Relaxed surfaces of Li2SbCs (R-3m)

Miller indices refer to the conventional cell with roughly a = 4.9 Å, c = 35.9 Å. A slab's termination, or an adsorbate's site, needn't be the most stable one. Unless it was free, the lattice is the bulk crystal's, which may come from another functional.

A (0001) slab (2 Cs, 4 Li and 2 Sb atoms), relaxed in r2SCAN+rVV10:
8
Lattice="4.8765 0 0 -2.4383 4.2232 0 0 0 25.1909" pbc="T T F"
Cs 0 0 8.138
Sb 2.438 1.408 10.582
Li 0 2.815 10.882
Li 0 0 11.785
Li 2.438 1.408 13.406
Li 0 2.815 14.309
Sb 0 0 14.609
Cs 2.438 1.408 17.053

A (01-12) slab (10 Cs, 20 Li and 10 Sb atoms), relaxed in r2SCAN+rVV10:
40
Lattice="4.8765 0 0 0 12.5649 0 0 0 37.7254" pbc="T T F"
Li 0 9.596 8.74
Sb 2.438 8.61 9.542
Cs 2.438 1.72 9.972
Cs 0 5.952 9.977
Li 2.438 10.981 10.66
Li 0 9.303 11.391
Sb 0 12.184 11.755
Li 2.438 8.064 12.322
Li 2.438 11.697 13.227
Sb 0 7.506 13.61
Cs 2.438 4.827 14.295
Li 0 10.253 14.32
Cs 0 1.271 15.088
Li 2.438 8.366 15.255
Sb 2.438 11.145 15.938
Li 0 7.112 16.393
Li 0 10.503 17.237
Sb 2.438 6.501 17.684
Li 2.438 9.246 18.384
Cs 0 3.848 18.481
Cs 2.438 0.2 19.244
Li 0 7.367 19.341
Sb 0 10.112 20.041
Li 2.438 6.11 20.488
Li 2.438 9.501 21.332
Sb 0 5.469 21.787
Li 0 8.247 22.471
Cs 2.438 2.777 22.637
Li 2.438 6.36 23.405
Cs 0 11.786 23.43
Sb 2.438 9.107 24.115
Li 0 4.916 24.498
Li 0 8.55 25.404
Sb 2.438 4.429 25.97
Li 2.438 7.31 26.334
Li 0 5.632 27.065
Cs 2.438 10.661 27.749
Cs 0 2.329 27.753
Sb 0 8.004 28.183
Li 2.438 7.017 28.985

A (10-11) slab (6 Cs, 12 Li and 6 Sb atoms), relaxed in r2SCAN+rVV10:
24
Lattice="4.8765 0 0 -2.4383 12.3261 0 0 0 28.5761" pbc="T T F"
Cs 0 3.561 8.261
Li 0 10.786 8.55
Sb 2.438 10.077 9.611
Li 0 0.393 9.796
Sb 2.438 1.871 10.477
Cs 0 7.724 10.919
Li 0 11.385 11.135
Li 0 1.925 12.014
Li 2.438 10.463 12.415
Cs 2.438 4.632 13.035
Li 2.438 0.971 13.55
Sb 0 10.411 13.833
Sb 0 2.398 14.743
Li 2.438 11.837 15.027
Cs 2.438 8.177 15.541
Li 2.438 2.345 16.161
Li 0 10.884 16.562
Li 0 1.424 17.441
Cs 0 5.084 17.657
Sb 2.438 10.938 18.099
Li 2.438 0.089 18.78
Sb 2.438 2.732 18.965
Li 0 2.022 20.026
Cs 0 9.247 20.316

A (10-14) slab (6 Cs, 12 Li and 6 Sb atoms), relaxed in r2SCAN+rVV10:
24
Lattice="4.8765 0 0 0 13.4781 0 0 0 29.014" pbc="T T F"
Cs 0 11.523 7.758
Li 2.438 7.116 9.878
Li 0 9.235 10.366
Sb 2.438 10.834 10.398
Sb 0 6.708 11.108
Cs 2.438 1.003 11.57
Li 0 11.524 11.792
Li 2.438 8.526 12.092
Cs 2.438 5.085 13.204
Li 0 8.124 13.605
Li 2.438 11.243 13.566
Sb 0 13.022 14.094
Sb 2.438 8.641 14.92
Li 2.438 0.061 15.409
Li 0 10.42 15.448
Cs 0 3.1 15.81
Li 0 13.137 16.922
Li 2.438 10.139 17.222
Cs 0 7.181 17.444
Sb 2.438 1.477 17.906
Sb 0 10.829 18.616
Li 2.438 12.428 18.648
Li 0 1.069 19.136
Cs 2.438 10.14 21.256

A (10-14) slab (10 Cs, 20 Li and 10 Sb atoms), relaxed in r2SCAN+rVV10:
40
Lattice="4.8765 0 0 0 13.4781 0 0 0 36.688" pbc="T T F"
Cs 0 11.785 7.857
Li 2.438 6.989 9.827
Li 0 9.246 10.291
Sb 2.438 10.876 10.429
Sb 0 6.702 11.058
Cs 2.438 0.963 11.764
Li 0 11.473 11.869
Li 2.438 8.509 12.009
Cs 2.438 5.101 13.202
Li 0 8.175 13.51
Li 2.438 11.181 13.59
Sb 0 12.901 14.242
Sb 2.438 8.609 14.856
Li 0 10.356 15.525
Li 2.438 13.264 15.632
Cs 0 2.782 15.784
Cs 0 7.105 17.152
Li 2.438 10.16 17.219
Li 0 13.002 17.342
Sb 2.438 1.227 18.074
Sb 0 10.487 18.614
Li 2.438 12.19 19.346
Li 0 1.554 19.469
Cs 2.438 4.608 19.535
Cs 2.438 8.931 20.904
Li 0 11.927 21.056
Li 2.438 1.358 21.163
Sb 0 3.105 21.832
Sb 2.438 12.29 22.446
Li 0 0.533 23.098
Li 2.438 3.538 23.178
Cs 0 6.613 23.486
Li 0 3.205 24.678
Li 2.438 0.241 24.818
Cs 0 10.751 24.923
Sb 2.438 5.012 25.63
Sb 0 0.838 26.259
Li 2.438 2.468 26.397
Li 0 4.725 26.861
Cs 2.438 13.407 28.831

A (01-15) slab (8 Cs, 16 Li and 8 Sb atoms), relaxed in r2SCAN+rVV10 with the first 16 atoms held:
32
Lattice="4.8765 0 0 2.4383 14.1242 0 0 0 32.7301" pbc="T T F"
Cs 4.877 10.398 12.949
Sb 2.438 13.168 12.917
Li 2.438 2.979 13.556
Li 4.877 1.489 14.323
Li 4.877 13.524 14.746
Li 2.438 12.034 15.513
Cs 4.877 4.615 16.119
Sb 2.438 1.845 16.151
Cs 2.438 8.294 16.611
Sb 4.877 11.063 16.579
Li 4.877 0.875 17.217
Li 4.877 13.509 17.984
Li 2.438 11.419 18.407
Li 4.877 9.929 19.174
Cs 2.438 2.51 19.781
Sb 2.438 13.865 19.813
Li 4.877 2.262 8.687
Cs 2.438 12.55 8.944
Sb 2.438 1.142 9.268
Li 2.438 3.194 10.906
Li 4.877 1.344 11.209
Cs 2.438 6.561 11.478
Li 4.877 14.015 11.788
Sb 4.877 3.976 12.391
Sb 2.438 8.932 20.339
Li 4.877 13.018 20.942
Cs 4.877 6.348 21.252
Li 2.438 11.564 21.521
Li 4.877 9.714 21.824
Sb 4.877 11.767 23.462
Cs 4.877 0.358 23.786
Li 2.438 10.647 24.043

A (01-15) slab (12 Cs, 24 Li and 12 Sb atoms), relaxed in r2SCAN+rVV10 with the first 16 atoms held:
48
Lattice="4.8765 0 0 2.4383 14.1242 0 0 0 40.0529" pbc="T T F"
Cs 2.438 8.294 16.611
Sb 4.877 11.063 16.579
Li 4.877 0.875 17.217
Li 4.877 13.509 17.984
Li 2.438 11.419 18.407
Li 4.877 9.929 19.174
Cs 2.438 2.51 19.781
Sb 2.438 13.865 19.813
Sb 2.438 8.958 20.24
Cs 4.877 6.189 20.272
Li 4.877 12.894 20.879
Li 2.438 11.404 21.646
Li 4.877 9.315 22.069
Li 2.438 7.825 22.836
Cs 4.877 0.405 23.442
Sb 4.877 11.76 23.474
Li 4.877 2.283 8.794
Cs 2.438 12.538 8.919
Sb 2.438 1.123 9.293
Li 2.438 3.032 11.076
Cs 2.438 6.351 11.06
Li 4.877 1.256 11.245
Li 4.877 13.924 11.793
Sb 4.877 3.933 12.419
Cs 4.877 10.258 12.948
Sb 2.438 13.06 12.913
Li 2.438 3.129 13.72
Li 4.877 1.423 14.324
Li 4.877 13.477 14.725
Li 2.438 11.997 15.503
Cs 4.877 4.675 16.069
Sb 2.438 1.839 16.155
Sb 4.877 6.86 23.898
Cs 2.438 4.025 23.984
Li 2.438 10.826 24.55
Li 4.877 9.346 25.328
Li 2.438 7.276 25.729
Li 4.877 5.57 26.333
Sb 2.438 9.763 27.14
Cs 4.877 12.565 27.105
Sb 2.438 4.766 27.634
Li 4.877 8.9 28.259
Li 2.438 7.443 28.808
Cs 4.877 2.348 28.993
Li 4.877 5.667 28.977
Sb 4.877 7.576 30.76
Cs 2.438 10.286 31.134
Li 2.438 6.416 31.259

A (20-25) slab (12 Cs, 24 Li and 12 Sb atoms), relaxed in r2SCAN+rVV10 with the first 18 atoms held:
48
Lattice="4.8765 0 0 -2.4383 25.4823 0 0 0 30.3139" pbc="T T F"
Li 0 11 13.01
Li 2.438 25.474 13.245
Li 2.438 13.801 13.67
Cs 0 7.535 14.006
Sb 2.438 22.763 14.024
Sb 2.438 1.553 14.261
Cs 0 16.781 14.278
Li 2.438 10.514 14.615
Li 0 24.324 15.04
Li 0 13.316 15.274
Li 0 1.643 15.699
Cs 0 20.859 16.036
Sb 0 10.605 16.053
Cs 2.438 4.623 16.308
Sb 2.438 14.877 16.29
Li 2.438 23.839 16.644
Li 2.438 12.166 17.069
Li 2.438 1.158 17.304
Cs 2.438 1.685 7.764
Li 2.438 21.955 8.797
Li 0 24.203 9.67
Cs 2.438 15.221 9.812
Sb 0 21.555 9.982
Sb 0 0.315 10.13
Li 0 9.523 10.75
Li 2.438 23.155 11.194
Li 2.438 12.063 11.544
Li 2.438 0.615 11.649
Cs 2.438 19.557 11.801
Sb 2.438 9.39 11.966
Cs 0 3.537 12.123
Sb 0 13.684 12.13
Li 0 22.571 12.637
Li 0 15.069 17.677
Cs 2.438 8.621 18.191
Sb 0 23.956 18.184
Sb 0 2.768 18.348
Cs 2.438 18.083 18.513
Li 0 11.543 18.665
Li 0 0.095 18.77
Li 2.438 14.485 19.12
Li 2.438 2.635 19.564
Sb 2.438 11.843 20.184
Sb 0 16.085 20.332
Cs 2.438 22.419 20.502
Li 0 13.437 20.644
Li 2.438 15.685 21.517
Cs 0 10.473 22.55

A (10-12) slab (18 Cs, 36 Li and 18 Sb atoms), relaxed in r2SCAN+rVV10 with the first 32 atoms held:
72
Lattice="4.8765 0 0 0 37.6948 0 0 0 30.705" pbc="T T F"
Sb 0 13.903 12.842
Cs 2.438 19.89 12.91
Li 0 26.166 12.911
Li 0 0.149 13.115
Li 0 11.154 13.474
Li 0 22.833 13.678
Cs 2.438 29.108 13.679
Sb 0 35.095 13.747
Sb 2.438 1.654 14.214
Cs 0 7.641 14.282
Li 2.438 13.916 14.283
Li 2.438 25.594 14.487
Li 2.438 36.599 14.846
Li 2.438 10.583 15.05
Cs 0 16.858 15.051
Sb 2.438 22.845 15.119
Sb 0 27.099 15.586
Li 0 1.667 15.655
Cs 2.438 33.086 15.654
Li 0 13.345 15.859
Li 0 24.35 16.218
Cs 2.438 4.609 16.423
Li 0 36.028 16.422
Sb 0 10.596 16.491
Sb 2.438 14.85 16.958
Cs 0 20.836 17.026
Li 2.438 27.112 17.027
Li 2.438 1.095 17.231
Li 2.438 12.1 17.59
Li 2.438 23.779 17.794
Cs 0 30.054 17.795
Sb 2.438 36.041 17.863
Cs 2.438 2.119 7.725
Li 0 34.564 8.484
Cs 0 27.766 9.126
Li 2.438 36.76 9.483
Sb 2.438 34.099 9.643
Li 2.438 22.189 9.844
Sb 0 0.631 10.021
Cs 2.438 15.617 10.615
Li 0 24.543 10.73
Li 0 35.631 10.947
Sb 0 21.874 11.026
Li 0 9.783 11.134
Sb 2.438 26.123 11.379
Cs 0 32.013 11.354
Li 2.438 0.851 11.557
Li 2.438 12.309 12.086
Cs 0 3.745 12.176
Sb 2.438 9.612 12.339
Li 2.438 23.43 12.259
Li 2.438 34.974 12.354
Sb 0 2.637 18.366
Li 0 14.97 18.351
Li 0 26.514 18.446
Cs 2.438 8.504 18.529
Li 0 37.636 18.619
Li 0 11.399 19.148
Sb 0 23.821 19.326
Cs 2.438 17.932 19.351
Li 2.438 2.467 19.571
Sb 2.438 28.071 19.679
Li 2.438 14.314 19.758
Li 2.438 25.401 19.975
Cs 0 34.327 20.09
Sb 2.438 11.618 20.684
Li 0 27.755 20.861
Sb 0 15.845 21.062
Li 0 13.185 21.222
Cs 2.438 22.178 21.579
Li 2.438 15.381 22.221
Cs 0 10.131 22.98

A (10-10) slab (18 Cs, 36 Li and 18 Sb atoms), relaxed in r2SCAN+rVV10 with the first 32 atoms held:
72
Lattice="4.8765 0 0 0 36.7363 0 0 0 31.8651" pbc="T T F"
Li 0 0.8 13.821
Cs 0 4.405 13.821
Li 0 10.535 13.821
Li 0 13.955 13.821
Cs 0 20.085 13.821
Li 0 23.691 13.821
Sb 0 26.511 13.821
Sb 0 34.716 13.821
Sb 2.438 2.021 15.229
Sb 2.438 10.225 15.229
Li 2.438 13.046 15.229
Cs 2.438 16.651 15.229
Li 2.438 22.781 15.229
Li 2.438 26.201 15.229
Cs 2.438 32.331 15.229
Li 2.438 35.936 15.229
Li 0 1.71 16.636
Cs 0 7.84 16.636
Li 0 11.445 16.636
Sb 0 14.266 16.636
Sb 0 22.47 16.636
Li 0 25.291 16.636
Cs 0 28.896 16.636
Li 0 35.026 16.636
Li 2.438 0.8 18.044
Cs 2.438 4.405 18.044
Li 2.438 10.535 18.044
Li 2.438 13.955 18.044
Cs 2.438 20.085 18.044
Li 2.438 23.691 18.044
Sb 2.438 26.511 18.044
Sb 2.438 34.716 18.044
Li 0 35.728 8.6
Cs 2.438 4.186 9.008
Sb 2.438 34.919 9.608
Li 2.438 0.786 10.024
Li 2.438 10.947 9.952
Cs 0 16.421 10.533
Cs 0 32.422 10.569
Sb 0 2.133 10.911
Sb 0 10.262 10.999
Li 0 22.872 11.233
Li 0 36.001 11.233
Li 0 12.912 11.332
Cs 2.438 28.478 11.887
Cs 2.438 7.814 12.176
Sb 2.438 14.272 12.314
Li 2.438 1.911 12.446
Sb 2.438 22.444 12.384
Li 2.438 34.971 12.431
Li 2.438 11.437 12.59
Li 2.438 25.096 12.758
Li 0 36.131 19.107
Li 0 13.054 19.275
Li 0 22.58 19.419
Li 0 26.256 19.434
Sb 0 2.047 19.481
Sb 0 10.219 19.551
Cs 0 16.677 19.689
Cs 0 32.749 19.978
Li 2.438 11.579 20.534
Li 2.438 1.619 20.632
Li 2.438 25.226 20.632
Sb 2.438 14.229 20.866
Sb 2.438 22.358 20.954
Cs 2.438 8.07 21.332
Cs 2.438 28.806 21.296
Li 0 23.705 21.842
Li 0 13.544 21.913
Sb 0 26.308 22.257
Cs 0 20.305 22.858
Li 2.438 25.5 23.265

A (10-10) slab (26 Cs, 52 Li and 26 Sb atoms), relaxed in r2SCAN+rVV10 with the first 32 atoms held:
104
Lattice="4.8765 0 0 0 36.7363 0 0 0 37.496" pbc="T T F"
Li 0 1.71 16.636
Cs 0 7.84 16.636
Li 0 11.445 16.636
Sb 0 14.266 16.636
Sb 0 22.47 16.636
Li 0 25.291 16.636
Cs 0 28.896 16.636
Li 0 35.026 16.636
Li 2.438 0.8 18.044
Cs 2.438 4.405 18.044
Li 2.438 10.535 18.044
Li 2.438 13.955 18.044
Cs 2.438 20.085 18.044
Li 2.438 23.691 18.044
Sb 2.438 26.511 18.044
Sb 2.438 34.716 18.044
Sb 0 2.021 19.452
Sb 0 10.225 19.452
Li 0 13.046 19.452
Cs 0 16.651 19.452
Li 0 22.781 19.452
Li 0 26.201 19.452
Cs 0 32.331 19.452
Li 0 35.936 19.452
Li 2.438 1.71 20.86
Cs 2.438 7.84 20.86
Li 2.438 11.445 20.86
Sb 2.438 14.266 20.86
Sb 2.438 22.47 20.86
Li 2.438 25.291 20.86
Cs 2.438 28.896 20.86
Li 2.438 35.026 20.86
Li 0 35.95 8.61
Cs 2.438 4.274 8.964
Sb 2.438 35.101 9.587
Li 2.438 11.036 9.99
Li 2.438 0.95 10.071
Cs 0 16.293 10.365
Cs 0 32.579 10.503
Sb 0 2.301 10.947
Sb 0 10.299 11.01
Li 0 36.144 11.246
Li 0 12.92 11.449
Li 0 23.208 11.38
Cs 2.438 28.359 11.694
Cs 2.438 7.814 12.096
Sb 2.438 14.316 12.338
Sb 2.438 22.482 12.406
Li 2.438 35.091 12.414
Li 2.438 2.079 12.476
Li 2.438 11.441 12.634
Li 2.438 25.092 12.877
Cs 0 20.028 13.542
Sb 0 26.506 13.737
Li 0 10.433 13.842
Sb 0 34.795 13.806
Li 0 0.903 13.86
Cs 0 4.564 13.901
Li 0 14.15 13.859
Li 0 23.641 14.024
Cs 2.438 32.351 15.097
Sb 2.438 2.08 15.241
Sb 2.438 10.195 15.241
Cs 2.438 16.701 15.214
Li 2.438 22.671 15.247
Li 2.438 35.978 15.211
Li 2.438 13.043 15.252
Li 2.438 26.371 15.269
Li 0 10.365 22.227
Li 0 14.066 22.249
Li 0 23.693 22.244
Li 0 0.758 22.285
Cs 0 20.036 22.282
Sb 0 26.541 22.255
Sb 0 34.657 22.255
Cs 0 4.385 22.399
Li 2.438 13.095 23.472
Li 2.438 22.587 23.637
Cs 2.438 32.173 23.595
Li 2.438 35.833 23.636
Sb 2.438 1.942 23.69
Li 2.438 26.303 23.654
Sb 2.438 10.23 23.759
Cs 2.438 16.708 23.954
Li 0 11.645 24.619
Li 0 25.296 24.862
Li 0 34.658 25.02
Li 0 1.645 25.082
Sb 0 14.254 25.09
Sb 0 22.421 25.158
Cs 0 28.922 25.4
Cs 0 8.377 25.802
Li 2.438 23.816 26.047
Li 2.438 13.529 26.116
Li 2.438 0.592 26.25
Sb 2.438 26.437 26.486
Sb 2.438 34.435 26.549
Cs 2.438 4.157 26.993
Cs 2.438 20.443 27.131
Li 0 35.786 27.425
Li 0 25.701 27.506
Sb 0 1.635 27.909
Cs 0 32.462 28.532
Li 2.438 0.786 28.886

A (0 2 -2 13) slab (14 Cs, 28 Li and 14 Sb atoms), relaxed in r2SCAN+rVV10 with the first 26 atoms held:
56
Lattice="4.8765 0 0 2.4383 30.5731 0 0 0 31.9593" pbc="T T F"
Li 2.438 8.98 13.265
Li 2.438 28.27 13.62
Cs 2.438 5.135 13.906
Sb 4.877 7.888 14.206
Li 4.877 26.699 14.203
Sb 4.877 12.811 14.37
Li 2.438 24.574 14.373
Cs 2.438 15.564 14.67
Li 4.877 23.002 14.956
Li 2.438 11.719 15.312
Cs 4.877 19.158 15.598
Li 4.877 10.148 15.895
Sb 2.438 21.911 15.898
Li 2.438 8.023 16.064
Sb 2.438 26.833 16.061
Cs 4.877 29.587 16.361
Li 4.877 6.452 16.648
Li 4.877 25.742 17.003
Cs 4.877 2.607 17.289
Sb 2.438 5.36 17.589
Li 2.438 24.171 17.586
Sb 2.438 10.283 17.753
Li 4.877 22.046 17.756
Cs 4.877 13.036 18.053
Li 2.438 20.474 18.339
Li 4.877 9.191 18.695
Cs 4.877 24.284 8.504
Li 4.877 28.125 8.738
Sb 2.438 26.932 9.151
Cs 4.877 7.84 10.231
Li 4.877 11.684 10.442
Sb 2.438 10.506 10.909
Li 2.438 28.761 11.025
Li 4.877 26.884 11.11
Li 2.438 25.371 11.501
Cs 4.877 1.473 11.864
Cs 2.438 21.609 12.163
Sb 4.877 24.39 12.519
Sb 4.877 29.386 12.574
Li 2.438 12.441 12.727
Li 4.877 10.434 12.815
Li 2.438 7.737 19.145
Li 4.877 5.73 19.233
Sb 4.877 19.358 19.386
Sb 4.877 24.355 19.441
Cs 2.438 27.135 19.796
Cs 2.438 16.698 20.095
Li 2.438 23.373 20.459
Li 4.877 21.86 20.849
Li 2.438 19.983 20.934
Sb 4.877 7.665 21.05
Li 2.438 6.487 21.518
Cs 2.438 10.331 21.728
Sb 2.438 21.812 22.809
Li 4.877 20.62 23.221
Cs 4.877 24.46 23.456

A (0 2 -2 13) slab (20 Cs, 40 Li and 20 Sb atoms), relaxed in r2SCAN+rVV10 with the first 28 atoms held:
80
Lattice="4.8765 0 0 2.4383 30.5731 0 0 0 37.0339" pbc="T T F"
Li 4.877 10.148 15.895
Sb 2.438 21.911 15.898
Li 2.438 8.023 16.064
Sb 2.438 26.833 16.061
Cs 4.877 29.587 16.361
Li 4.877 6.452 16.648
Li 4.877 25.742 17.003
Cs 4.877 2.607 17.289
Sb 2.438 5.36 17.589
Li 2.438 24.171 17.586
Sb 2.438 10.283 17.753
Li 4.877 22.046 17.756
Cs 4.877 13.036 18.053
Li 2.438 20.474 18.339
Li 4.877 9.191 18.695
Cs 2.438 16.63 18.981
Li 2.438 7.62 19.278
Sb 4.877 19.383 19.281
Li 4.877 5.495 19.447
Sb 4.877 24.305 19.444
Cs 2.438 27.059 19.744
Li 2.438 3.924 20.031
Li 2.438 23.214 20.386
Cs 2.438 0.079 20.673
Sb 4.877 2.833 20.972
Li 4.877 21.643 20.969
Sb 4.877 7.755 21.136
Li 2.438 19.518 21.139
Cs 4.877 24.35 8.483
Li 4.877 28.212 8.845
Sb 2.438 26.986 9.186
Cs 4.877 7.786 10.166
Li 4.877 11.661 10.562
Sb 2.438 10.421 10.867
Li 4.877 26.878 11.142
Li 2.438 28.691 11.166
Li 2.438 25.371 11.505
Cs 4.877 1.421 11.704
Cs 2.438 21.57 12.153
Sb 4.877 24.361 12.501
Sb 4.877 29.393 12.631
Li 4.877 10.307 12.831
Li 2.438 12.088 12.876
Li 2.438 8.808 13.195
Cs 2.438 15.385 13.211
Li 2.438 28.414 13.804
Cs 2.438 5.034 13.895
Sb 4.877 7.814 14.204
Li 4.877 26.637 14.202
Sb 4.877 12.822 14.303
Li 2.438 24.534 14.353
Li 4.877 22.959 14.928
Li 2.438 11.888 15.508
Cs 4.877 19.094 15.583
Cs 2.438 10.572 21.451
Li 4.877 17.778 21.526
Li 2.438 6.707 22.106
Li 4.877 5.132 22.681
Sb 2.438 16.844 22.731
Li 2.438 3.029 22.832
Sb 2.438 21.852 22.83
Cs 4.877 24.632 23.139
Li 4.877 1.252 23.229
Cs 4.877 14.281 23.823
Li 4.877 20.858 23.839
Li 4.877 17.578 24.158
Li 2.438 19.359 24.203
Sb 2.438 0.273 24.403
Sb 2.438 5.305 24.533
Cs 4.877 8.096 24.881
Cs 2.438 28.245 25.329
Li 4.877 4.295 25.529
Li 4.877 0.975 25.868
Li 2.438 2.787 25.892
Sb 4.877 19.244 26.167
Li 2.438 18.004 26.472
Cs 2.438 21.88 26.867
Sb 4.877 2.68 27.848
Li 2.438 1.454 28.189
Cs 2.438 5.316 28.551

A (10-13) slab (18 Cs, 36 Li and 18 Sb atoms), relaxed in r2SCAN+rVV10 with the first 32 atoms held:
72
Lattice="4.8765 0 0 -2.4383 38.8597 0 0 0 31.23" pbc="T T F"
Sb 0 13.486 12.96
Li 2.438 0.24 13.061
Li 2.438 25.286 13.358
Cs 0 3.247 13.513
Cs 2.438 32.859 13.724
Li 0 10.82 13.88
Li 0 35.866 14.176
Sb 2.438 22.619 14.278
Sb 0 26.899 14.291
Li 2.438 13.652 14.392
Li 2.438 38.698 14.689
Cs 0 16.659 14.844
Cs 0 7.412 15.055
Li 0 24.232 15.211
Li 2.438 10.419 15.507
Sb 2.438 1.451 15.622
Sb 2.438 36.032 15.608
Li 2.438 27.064 15.723
Li 0 13.251 16.019
Cs 0 30.071 16.175
Cs 0 20.824 16.386
Li 0 37.644 16.541
Li 2.438 23.831 16.838
Sb 0 10.584 16.939
Sb 2.438 14.863 16.952
Li 0 1.617 17.054
Li 0 26.663 17.35
Cs 2.438 4.624 17.506
Cs 0 34.236 17.717
Li 2.438 12.197 17.872
Li 2.438 37.243 18.169
Sb 0 23.996 18.27
Cs 0 26.687 7.801
Li 2.438 21.515 9.104
Cs 2.438 1.485 9.274
Li 0 23.822 9.857
Sb 2.438 25.44 10.233
Sb 0 21.192 10.305
Li 2.438 34.822 10.439
Cs 2.438 14.898 10.536
Li 0 37.221 11.07
Li 2.438 22.854 11.432
Sb 0 34.6 11.637
Sb 2.438 38.851 11.552
Li 0 9.21 11.7
Li 0 25.819 11.734
Cs 2.438 28.765 12.045
Cs 2.438 19.308 12.246
Li 2.438 11.818 12.386
Li 2.438 36.287 12.718
Sb 2.438 9.168 12.914
Li 0 22.354 12.904
Li 0 15.128 18.326
Sb 2.438 28.315 18.316
Li 2.438 1.196 18.512
Li 2.438 25.665 18.844
Cs 2.438 18.174 18.984
Cs 2.438 8.717 19.185
Li 0 11.664 19.496
Li 0 28.273 19.53
Sb 0 2.882 19.593
Sb 0 37.491 19.678
Li 2.438 14.629 19.798
Li 0 0.261 20.16
Cs 2.438 22.585 20.694
Li 2.438 2.661 20.791
Sb 0 16.291 20.925
Sb 2.438 12.043 20.997
Li 0 13.661 21.373
Cs 2.438 35.997 21.956
Li 2.438 15.967 22.126
Cs 0 10.796 23.429

A (02-21) slab (12 Cs, 24 Li and 12 Sb atoms), relaxed in r2SCAN+rVV10 with the first 22 atoms held:
48
Lattice="4.8765 0 0 -2.4383 24.5313 0 0 0 31.3331" pbc="T T F"
Cs 0 19.729 12.954
Li 0 23.328 13.161
Sb 2.438 1.613 13.323
Sb 2.438 9.804 13.794
Li 2.438 12.62 13.956
Cs 2.438 16.22 14.163
Li 2.438 22.339 14.514
Li 0 1.222 14.711
Cs 0 7.342 15.062
Li 0 10.942 15.269
Sb 0 13.758 15.431
Sb 0 21.949 15.902
Li 2.438 0.234 16.064
Cs 2.438 3.833 16.271
Li 2.438 9.953 16.622
Li 2.438 13.367 16.819
Cs 2.438 19.487 17.171
Li 2.438 23.086 17.377
Sb 0 1.371 17.539
Sb 0 9.562 18.01
Li 0 12.378 18.172
Cs 0 15.977 18.379
Li 2.438 11.135 8.64
Cs 0 16.355 9.419
Sb 0 10.27 9.601
Li 0 12.852 10.147
Cs 2.438 7.716 10.406
Li 0 22.665 10.531
Sb 2.438 14.132 11.129
Li 2.438 11.25 11.283
Cs 0 3.688 11.505
Sb 2.438 22.165 11.653
Li 0 0.26 12.179
Li 0 10.145 12.419
Li 0 13.803 12.644
Li 0 21.904 18.689
Li 2.438 1.03 18.914
Li 2.438 10.915 19.154
Sb 2.438 13.541 19.68
Cs 2.438 7.487 19.828
Li 2.438 24.457 20.05
Sb 2.438 21.575 20.204
Li 0 13.041 20.802
Cs 0 3.459 20.927
Li 0 22.854 21.186
Sb 2.438 0.906 21.732
Cs 0 19.351 21.914
Li 0 0.04 22.693

A (02-21) slab (18 Cs, 36 Li and 18 Sb atoms), relaxed in r2SCAN+rVV10 with the first 20 atoms held:
72
Lattice="4.8765 0 0 -2.4383 24.5313 0 0 0 37.6575" pbc="T T F"
Cs 2.438 3.833 16.271
Li 2.438 9.953 16.622
Li 2.438 13.367 16.819
Cs 2.438 19.487 17.171
Li 2.438 23.086 17.377
Sb 0 1.371 17.539
Sb 0 9.562 18.01
Li 0 12.378 18.172
Cs 0 15.977 18.379
Li 0 22.097 18.731
Li 2.438 0.98 18.927
Cs 2.438 7.1 19.279
Li 2.438 10.699 19.486
Sb 2.438 13.515 19.647
Sb 2.438 21.706 20.118
Li 2.438 24.522 20.28
Cs 0 3.59 20.487
Li 0 9.71 20.839
Li 0 13.125 21.035
Cs 0 19.244 21.387
Li 2.438 11.339 8.653
Cs 0 16.4 9.318
Sb 0 10.452 9.591
Li 0 13.008 10.22
Cs 2.438 7.876 10.358
Li 0 22.952 10.71
Sb 2.438 14.309 11.182
Cs 0 3.53 11.296
Li 2.438 11.397 11.302
Sb 2.438 22.168 11.689
Li 0 0.213 12.315
Li 0 10.275 12.409
Li 0 13.991 12.689
Cs 0 19.639 12.669
Sb 2.438 1.583 13.251
Li 0 23.231 13.374
Sb 2.438 9.892 13.782
Li 2.438 12.727 13.999
Cs 2.438 16.371 14.274
Li 2.438 22.192 14.531
Li 0 1.377 14.765
Cs 0 7.376 14.924
Li 0 10.988 15.254
Sb 0 13.817 15.45
Sb 0 21.897 15.914
Li 2.438 0.199 16.086
Li 0 22.879 21.571
Sb 2.438 1.18 21.744
Sb 2.438 9.26 22.207
Li 2.438 12.089 22.404
Cs 2.438 15.701 22.734
Li 2.438 21.7 22.893
Li 0 0.886 23.127
Cs 0 6.706 23.384
Li 0 10.35 23.659
Sb 0 13.185 23.876
Li 0 24.378 24.284
Sb 0 21.494 24.406
Cs 2.438 3.438 24.988
Li 2.438 9.087 24.968
Li 2.438 12.802 25.248
Li 2.438 22.865 25.343
Sb 0 0.909 25.968
Li 0 11.68 26.356
Cs 2.438 19.548 26.362
Sb 0 8.769 26.475
Li 2.438 0.125 26.948
Cs 0 15.202 27.3
Li 2.438 10.069 27.438
Sb 2.438 12.625 28.066
Cs 2.438 6.677 28.34
Li 0 11.738 29.004
